Relaxed structures from a DFT study of interstitial F in amorphous In-Ga-Zn oxide (In:Ga:Zn = 1:1:2)

They can include metastable forms and reference structures, such as a clean host or a free molecule. Learned potentials proposed many of the starting structures, and made any amorphous part.

A periodic cell (FGa18In18O90Zn36, charge -1), relaxed in r2SCAN:
163
Lattice="12.7859 0 0 0 12.7859 0 0 0 12.7859" pbc="T T T"
O 12.283 4.585 0.003
O 5.952 6.322 0.009
O 11.036 7.57 0.058
Ga 12.684 8.424 0.146
In 4.878 10.249 0.162
Zn 11.099 11.445 0.288
O 12.699 10.261 0.402
O 2.931 5.594 0.497
O 4.874 12.314 0.511
In 11.518 2.22 0.572
Zn 8.504 3.142 0.666
O 6.875 9.664 0.687
Zn 7.238 7.66 0.801
O 9.669 10.22 0.757
In 10.461 5.558 0.92
O 6.653 2.603 0.97
O 7.944 12.588 1.003
In 0.99 5.517 1.189
O 1.517 12.69 1.221
O 11.191 0.27 1.362
Ga 1.294 10.889 1.413
Zn 6.301 0.674 1.511
O 0.795 7.613 1.504
O 3.061 10.312 1.47
Ga 8.105 10.849 1.505
O 10.165 3.46 1.606
In 4.497 6.441 1.662
O 8.927 6.991 1.661
Zn 10.051 8.57 1.653
O 0.337 2.499 1.931
O 11.888 5.619 2.433
Zn 4.082 11.853 2.448
O 4.758 4.617 2.619
O 6.258 7.291 2.572
Zn 6.304 3.502 2.875
In 1.468 1.054 2.992
O 1.636 4.684 3.03
Ga 10.942 0.352 3.138
O 0.94 10.313 3.144
O 5.55 0.143 3.226
O 3.238 2.138 3.189
Zn 12.524 3.834 3.178
O 7.98 4.354 3.215
Zn 7.931 6.238 3.195
O 3.229 7.302 3.2
Zn 12.419 7.302 3.157
O 11.126 8.694 3.243
O 7.973 10.317 3.273
Ga 3.305 3.92 3.432
In 2.951 9.322 3.416
Zn 9.636 3.469 3.52
O 4.947 10.113 3.451
O 9.532 1.415 3.637
Ga 12.094 10.073 3.941
O 10.764 11.437 3.929
O 2.837 12.467 3.937
O 12.454 0.873 4.105
In 6.274 8.598 4.173
Zn 2.102 6.182 4.3
Ga 4.348 1.13 4.465
O 5.665 2.55 4.513
O 11.21 3.861 4.547
Ga 9.082 10.849 4.596
Zn 6.05 11.504 4.626
O 8.044 7.339 4.836
O 0.35 6.674 4.92
O 3.161 4.708 5.174
Ga 8.94 1.169 5.331
Zn 11.623 5.446 5.503
O 2.823 9.663 5.484
O 8.245 12.281 5.517
O 12.523 9.62 5.671
O 6.781 9.966 5.693
Zn 2.992 11.581 5.7
O 5.06 7.549 5.788
O 4.868 12.468 5.824
Ga 12.223 1.089 5.895
O 3.413 1.769 6.014
O 8.142 2.669 5.983
Ga 6.335 3.096 6.101
Zn 9.372 8.104 6.077
O 9.687 10.025 6.146
Zn 4.508 5.715 6.157
Zn 7.282 6.385 6.357
O 10.45 1.287 6.456
O 6.212 4.871 6.459
O 10.982 7.151 6.603
In 0.321 7.897 6.647
Ga 3.724 8.558 6.621
O 0.625 2.199 6.771
O 0.007 12.402 6.8
In 2.592 3.43 6.859
Zn 9.408 3.637 6.997
In 11.613 10.778 7.097
O 11.113 4.447 7.166
O 2.315 7.517 7.207
Zn 8.472 11.365 7.298
F 8.738 5.453 7.436
Ga 6.524 9.29 7.378
In 4.364 0.684 7.622
O 1.098 4.697 7.638
O 7.722 7.888 7.59
O 2.672 11.917 7.646
O 5.761 2.369 7.742
O 3.83 4.958 7.929
Zn 1.325 0.667 7.959
O 4.778 9.277 7.962
In 12.452 3.338 8.27
O 10.213 11.584 8.38
In 9.988 0.881 8.504
In 10.885 6.085 8.465
O 0.286 9.894 8.494
O 7.301 10.492 8.538
O 7.937 0.324 8.6
O 2.826 1.997 8.6
In 2.146 6.058 8.749
O 12.776 7.112 8.731
O 9.157 2.811 8.824
Ga 1.72 11.011 9.001
O 11.825 1.52 9.165
Zn 5.265 4.87 9.169
In 7.142 2.167 9.259
O 5.125 12.475 9.335
Zn 7.869 7.257 9.404
Zn 4.551 10.497 9.454
Ga 6.941 11.895 9.739
Ga 12.517 8.647 9.773
O 1.097 12.552 9.797
O 11.545 4.346 9.913
O 6.228 6.329 9.933
O 9.502 6.223 9.959
O 10.771 9.038 10.118
O 2.801 10.095 10.117
Zn 10.113 10.854 10.221
Ga 3.116 2.666 10.261
O 3.233 6.734 10.365
O 1.907 4.076 10.482
Ga 12.402 0.476 10.578
O 7.3 3.796 10.595
In 9.559 3.906 10.624
O 4.595 3.751 10.757
O 8.396 11.533 10.948
O 5.799 10.651 10.986
O 6.67 1.101 11.109
Zn 0.159 3.866 11.19
Zn 5.118 7.262 11.193
Zn 2.618 8.471 11.17
O 11.148 12.154 11.249
Zn 9.897 7.71 11.288
O 7.981 8.031 11.323
O 0.703 8.273 11.276
Zn 4.892 0.18 11.412
O 3.335 1.377 11.538
Zn 3.262 5.129 11.527
Zn 7.261 5.566 11.575
Zn 7.562 9.86 11.563
O 0.166 1.796 11.791
Zn 6.024 2.911 11.92
Zn 8.505 0.464 12.037
O 9.632 2.113 11.987
O 4.157 8.435 12.348
O 8.924 4.899 12.399
Zn 1.817 0.986 12.528

A periodic cell (FGa18In18O90Zn36, charge -1), relaxed in HSE06:
163
Lattice="12.7859 0 0 0 12.7859 0 0 0 12.7859" pbc="T T T"
O 12.324 4.668 0.003
O 5.958 6.33 0.025
O 11.035 7.585 0.048
Ga 12.685 8.426 0.13
In 4.878 10.245 0.179
Zn 11.109 11.425 0.292
O 12.716 10.257 0.412
O 2.947 5.621 0.504
O 4.866 12.293 0.531
In 11.491 2.16 0.589
Zn 8.508 3.171 0.681
O 6.872 9.669 0.684
Zn 7.234 7.669 0.82
O 9.667 10.217 0.765
In 10.489 5.567 0.898
O 6.658 2.588 0.967
O 7.935 12.577 0.996
In 1.01 5.554 1.194
O 1.534 12.677 1.24
O 11.193 0.237 1.392
Ga 1.299 10.878 1.435
Zn 6.298 0.658 1.518
O 0.786 7.625 1.494
O 3.062 10.297 1.485
Ga 8.109 10.848 1.507
O 10.199 3.465 1.587
O 8.933 6.99 1.648
In 4.508 6.413 1.687
Zn 10.06 8.566 1.657
O 0.3 2.473 1.939
O 11.878 5.638 2.429
Zn 4.055 11.865 2.444
O 4.741 4.6 2.639
O 6.249 7.287 2.586
Zn 6.297 3.493 2.876
In 1.459 1.057 2.99
O 1.626 4.684 3.014
Zn 12.493 3.851 3.145
O 7.987 4.348 3.137
O 5.53 0.134 3.225
Ga 10.965 0.343 3.165
O 3.215 2.14 3.205
Zn 7.941 6.237 3.185
O 3.217 7.295 3.191
Zn 12.414 7.312 3.151
O 0.945 10.294 3.158
O 11.131 8.707 3.251
O 7.987 10.344 3.277
Ga 3.281 3.916 3.442
In 2.967 9.309 3.417
Zn 9.634 3.461 3.499
O 4.954 10.086 3.45
O 9.556 1.408 3.645
O 2.824 12.48 3.939
Ga 12.101 10.072 3.958
O 10.782 11.438 3.956
O 12.47 0.875 4.128
In 6.265 8.58 4.189
Zn 2.084 6.176 4.293
Ga 4.342 1.128 4.464
O 5.683 2.517 4.505
O 11.191 3.881 4.538
Ga 9.09 10.86 4.603
Zn 6.017 11.484 4.612
O 8.043 7.338 4.828
O 0.339 6.68 4.923
O 3.126 4.702 5.179
Ga 8.961 1.175 5.336
Zn 11.597 5.454 5.501
O 2.84 9.672 5.471
O 8.281 12.29 5.533
O 12.517 9.619 5.69
O 6.776 9.961 5.686
Zn 2.983 11.589 5.7
O 5.037 7.553 5.773
O 4.858 12.475 5.817
Ga 12.236 1.104 5.914
O 3.431 1.794 6.022
O 8.162 2.677 5.967
Ga 6.354 3.086 6.08
Zn 4.512 5.705 6.116
Zn 9.366 8.109 6.073
O 9.693 10.026 6.147
O 6.216 4.87 6.318
Zn 7.287 6.382 6.358
O 10.464 1.316 6.463
O 10.968 7.14 6.609
In 0.296 7.89 6.641
Ga 3.72 8.567 6.614
O 0.629 2.21 6.801
O 12.784 12.414 6.813
In 2.608 3.434 6.885
Zn 9.425 3.629 7.009
In 11.619 10.79 7.1
O 11.13 4.455 7.187
O 2.297 7.541 7.193
Zn 8.486 11.364 7.302
F 8.723 5.433 7.432
Ga 6.523 9.298 7.373
In 4.381 0.701 7.604
O 7.701 7.885 7.588
O 2.665 11.932 7.643
O 5.795 2.379 7.732
O 1.131 4.673 7.71
O 3.852 4.979 7.913
Zn 1.344 0.68 7.966
O 4.78 9.271 7.954
In 12.454 3.344 8.293
O 10.223 11.601 8.371
In 9.995 0.89 8.494
In 10.893 6.087 8.475
O 0.271 9.918 8.504
O 7.293 10.502 8.529
O 7.957 0.341 8.601
O 2.863 1.999 8.604
In 2.176 6.092 8.713
O 12.766 7.13 8.714
O 9.159 2.81 8.834
Ga 1.708 11.029 8.992
O 11.812 1.532 9.182
Zn 5.22 4.87 9.222
In 7.151 2.171 9.256
O 5.144 12.477 9.281
Zn 7.862 7.251 9.402
Zn 4.551 10.521 9.43
Ga 6.948 11.917 9.719
Ga 12.51 8.659 9.764
O 1.088 12.565 9.796
O 11.537 4.33 9.932
O 9.508 6.233 9.945
O 6.229 6.309 9.952
O 10.772 9.048 10.114
O 2.8 10.1 10.075
Zn 10.115 10.865 10.211
Ga 3.122 2.624 10.285
O 3.216 6.707 10.363
O 1.903 3.995 10.548
Ga 12.392 0.476 10.578
O 7.313 3.771 10.617
In 9.562 3.887 10.635
O 4.587 3.727 10.775
O 8.391 11.535 10.93
O 5.771 10.724 10.997
O 6.662 1.083 11.083
Zn 2.619 8.481 11.131
Zn 0.141 3.847 11.224
Zn 5.121 7.25 11.212
Zn 9.884 7.729 11.278
O 7.97 8.059 11.291
O 0.701 8.293 11.261
O 11.16 12.141 11.255
Zn 4.903 0.121 11.408
O 3.341 1.318 11.535
Zn 3.216 5.104 11.536
Zn 7.266 5.558 11.585
Zn 7.528 9.88 11.553
O 0.142 1.77 11.821
Zn 6.026 2.878 11.918
Zn 8.483 0.46 12.033
O 9.63 2.105 11.998
O 4.161 8.476 12.295
O 8.949 4.905 12.389
Zn 1.811 0.966 12.53
